Relaxed surfaces of Rh3Ru4 (P-3m1)

Miller indices refer to the conventional cell with roughly a = 2.7 Å, c = 15.1 Å. A slab's termination, or an adsorbate's site, needn't be the most stable one. Unless it was free, the lattice is the bulk crystal's, which may come from another functional.

A (0001) slab with H added as an adsorbate (HRh12Ru16), relaxed in RPBE with the first 20 atoms held:
29
Lattice="5.4582 0 0 -2.7291 4.7269 0 0 0 27.4863" pbc="T T F"
Rh 1.365 0.788 6.001
Rh 4.094 0.788 6.001
Rh 0 3.151 6.001
Rh 2.729 3.151 6.001
Ru 0 1.576 8.161
Ru 2.729 1.576 8.161
Ru -1.365 3.939 8.161
Ru 1.365 3.939 8.161
Ru 1.365 0.788 10.284
Ru 4.094 0.788 10.284
Ru 0 3.151 10.284
Ru 2.729 3.151 10.284
Ru 0 1.576 12.445
Ru 2.729 1.576 12.445
Ru -1.365 3.939 12.445
Ru 1.365 3.939 12.445
Ru 1.365 0.788 14.581
Ru 4.094 0.788 14.581
Ru 0 3.151 14.581
Ru 2.729 3.151 14.581
Rh 2.729 1.573 16.747
Rh -1.362 3.941 16.747
Rh 1.362 3.941 16.747
Rh 0 1.576 16.76
Rh 2.729 0 18.947
Rh 1.392 2.379 19.001
Rh 4.066 2.379 19.001
Rh 2.729 4.695 19.001
H 0 1.576 19.901

A (0001) slab with H added as an adsorbate (HRh12Ru16), relaxed in RPBE with the first 20 atoms held:
29
Lattice="5.4582 0 0 -2.7291 4.7269 0 0 0 27.4863" pbc="T T F"
Rh 1.365 0.788 6.001
Rh 4.094 0.788 6.001
Rh 0 3.151 6.001
Rh 2.729 3.151 6.001
Ru 0 1.576 8.161
Ru 2.729 1.576 8.161
Ru -1.365 3.939 8.161
Ru 1.365 3.939 8.161
Ru 1.365 0.788 10.284
Ru 4.094 0.788 10.284
Ru 0 3.151 10.284
Ru 2.729 3.151 10.284
Ru 0 1.576 12.445
Ru 2.729 1.576 12.445
Ru -1.365 3.939 12.445
Ru 1.365 3.939 12.445
Ru 1.365 0.788 14.581
Ru 4.094 0.788 14.581
Ru 0 3.151 14.581
Ru 2.729 3.151 14.581
Rh 1.365 3.939 16.731
Rh -0.001 1.576 16.758
Rh 2.73 1.576 16.758
Rh -1.365 3.938 16.758
Rh -1.365 2.363 18.971
Rh 1.365 2.395 18.987
Rh 0.028 4.711 18.987
Rh 2.701 4.711 18.987
H 1.365 0.788 19.893

A (0001) slab with H added as an adsorbate (HRh12Ru16), relaxed in RPBE with the first 20 atoms held:
29
Lattice="5.4582 0 0 -2.7291 4.7269 0 0 0 27.4863" pbc="T T F"
Rh 0 0 6.024
Rh 2.729 0 6.024
Rh -1.365 2.363 6.024
Rh 1.365 2.363 6.024
Rh 0 1.576 8.24
Rh 2.729 1.576 8.24
Rh -1.365 3.939 8.24
Rh 1.365 3.939 8.24
Ru 1.365 0.788 10.405
Ru 4.094 0.788 10.405
Ru 0 3.151 10.405
Ru 2.729 3.151 10.405
Ru 0 1.576 12.541
Ru 2.729 1.576 12.541
Ru -1.365 3.939 12.541
Ru 1.365 3.939 12.541
Ru 1.365 0.788 14.702
Ru 4.094 0.788 14.702
Ru 0 3.151 14.702
Ru 2.729 3.151 14.702
Ru 0 1.575 16.813
Ru 2.729 1.58 16.82
Ru -1.369 3.937 16.82
Ru 1.368 3.937 16.82
Rh 1.353 0.793 18.999
Rh 4.102 0.793 19
Rh -0.002 3.138 18.999
Rh 2.727 3.15 18.985
H -0.003 4.725 19.987

A (0001) slab with H added as an adsorbate (HRh12Ru16), relaxed in RPBE with the first 20 atoms held:
29
Lattice="5.4582 0 0 -2.7291 4.7269 0 0 0 27.4863" pbc="T T F"
Rh 1.365 0.788 6.001
Rh 4.094 0.788 6.001
Rh 0 3.151 6.001
Rh 2.729 3.151 6.001
Ru 0 1.576 8.161
Ru 2.729 1.576 8.161
Ru -1.365 3.939 8.161
Ru 1.365 3.939 8.161
Ru 1.365 0.788 10.284
Ru 4.094 0.788 10.284
Ru 0 3.151 10.284
Ru 2.729 3.151 10.284
Ru 0 1.576 12.445
Ru 2.729 1.576 12.445
Ru -1.365 3.939 12.445
Ru 1.365 3.939 12.445
Ru 1.365 0.788 14.581
Ru 4.094 0.788 14.581
Ru 0 3.151 14.581
Ru 2.729 3.151 14.581
Rh 2.729 1.576 16.748
Rh 0 1.586 16.766
Rh -1.356 3.934 16.766
Rh 1.356 3.934 16.766
Rh 2.729 0 18.963
Rh -1.364 2.364 18.963
Rh 1.364 2.364 18.963
Rh 0 0 19.06
H 0 0 20.632
